Relaxed structures: Ta(110) on MgTiO3(0001) (ilmenite structure)

The metal film is strained to fit the substrate, and the learned potential PET-MAD placed it. DFT then relaxed the substrate's upper half and the film's two nearest planes, with the rest of the film rigid.

The substrate's slab alone (16 Mg, 48 O and 16 Ti atoms), relaxed in r2SCAN+rVV10:
80
Lattice="7.5649 4.3676 0 -5.0433 8.7353 0 0 0 27.0733" pbc="T T F"
Mg 2.519 1.453 5.5
Mg -0.003 5.821 5.5
Mg 5.041 5.821 5.5
Mg 2.519 10.188 5.5
O 0.657 1.501 5.789
O -1.552 3.043 5.79
O 3.491 3.042 5.79
O 0.889 4.185 5.789
O 5.932 4.185 5.789
O -1.865 5.869 5.789
O 3.179 5.869 5.789
O -4.074 7.41 5.79
O 0.969 7.41 5.79
O -1.633 8.553 5.789
O 3.41 8.553 5.789
O 0.657 10.236 5.789
Ti 2.52 4.366 6.62
Ti 7.563 4.366 6.62
Ti -0.002 8.733 6.62
Ti 5.041 8.733 6.62
Ti -0.002 2.91 7.114
Ti 5.042 2.91 7.114
Ti -2.523 7.278 7.114
Ti 2.52 7.278 7.114
O -0.721 1.392 7.987
O 1.673 3.046 7.987
O -0.956 4.293 7.987
O 4.088 4.293 7.987
O -3.243 5.76 7.987
O 1.8 5.76 7.987
O -0.849 7.413 7.987
O 4.195 7.413 7.987
O -3.477 8.661 7.987
O 1.566 8.661 7.987
O -0.721 10.128 7.987
O 1.673 11.781 7.987
Mg 2.522 1.456 8.915
Mg 0 5.824 8.915
Mg 5.043 5.824 8.915
Mg 2.522 10.191 8.915
Mg -0.001 0 9.464
Mg -2.522 4.367 9.464
Mg 2.521 4.367 9.464
Mg -0.001 8.735 9.464
O 0.952 1.526 10.415
O 3.367 2.779 10.414
O 0.722 4.429 10.415
O 5.766 4.429 10.415
O -1.57 5.894 10.415
O 3.474 5.894 10.415
O 0.845 7.146 10.414
O 5.888 7.146 10.414
O -1.799 8.796 10.415
O 3.244 8.796 10.415
O 0.952 10.261 10.415
O 3.367 11.514 10.414
Ti -0.001 2.911 11.287
Ti 5.042 2.911 11.287
Ti -2.523 7.279 11.287
Ti 2.521 7.279 11.287
Ti 2.52 1.455 11.784
Ti -0.001 5.823 11.784
Ti 5.042 5.823 11.784
Ti 2.521 10.191 11.784
O -0.891 1.636 12.611
O 1.548 2.777 12.611
O -0.66 4.32 12.611
O 4.383 4.32 12.611
O -3.413 6.004 12.611
O 1.63 6.004 12.611
O -0.973 7.145 12.611
O 4.07 7.145 12.611
O -3.182 8.687 12.611
O 1.862 8.687 12.611
O -0.891 10.371 12.611
O 1.548 11.513 12.611
Mg 2.521 4.367 12.899
Mg 7.564 4.367 12.899
Mg -0.001 8.735 12.899
Mg 5.042 8.735 12.899

The strained film alone (44 Ta atoms), relaxed in r2SCAN+rVV10:
44
Lattice="7.5649 4.3676 0 -5.0433 8.7353 0 0 0 27.0733" pbc="T T F"
Ta 0.709 1.965 15.307
Ta 3.918 2.76 15.307
Ta -1.355 3.951 15.307
Ta 1.855 4.745 15.307
Ta 5.064 5.539 15.307
Ta -3.418 5.936 15.307
Ta -0.208 6.73 15.307
Ta 3.001 7.524 15.307
Ta -2.272 8.715 15.307
Ta 0.938 9.509 15.307
Ta 2.084 12.289 15.307
Ta -0.898 1.566 17.481
Ta 2.311 2.36 17.481
Ta 0.248 4.346 17.481
Ta 3.458 5.14 17.481
Ta -1.815 6.331 17.481
Ta 1.394 7.125 17.481
Ta 4.604 7.919 17.481
Ta -3.878 8.316 17.481
Ta -0.669 9.11 17.481
Ta 2.541 9.905 17.481
Ta 0.477 11.89 17.481
Ta 0.707 1.962 19.753
Ta 3.916 2.756 19.753
Ta -1.356 3.947 19.753
Ta 1.853 4.742 19.753
Ta 5.063 5.536 19.753
Ta -3.419 5.933 19.753
Ta -0.21 6.727 19.753
Ta 2.999 7.521 19.753
Ta -2.273 8.712 19.753
Ta 0.936 9.506 19.753
Ta 2.083 12.286 19.753
Ta -0.898 1.565 22.083
Ta 2.312 2.359 22.083
Ta 0.249 4.345 22.083
Ta 3.458 5.139 22.083
Ta -1.815 6.33 22.083
Ta 1.395 7.124 22.083
Ta 4.604 7.918 22.083
Ta -3.878 8.315 22.083
Ta -0.668 9.109 22.083
Ta 2.541 9.903 22.083
Ta 0.478 11.889 22.083
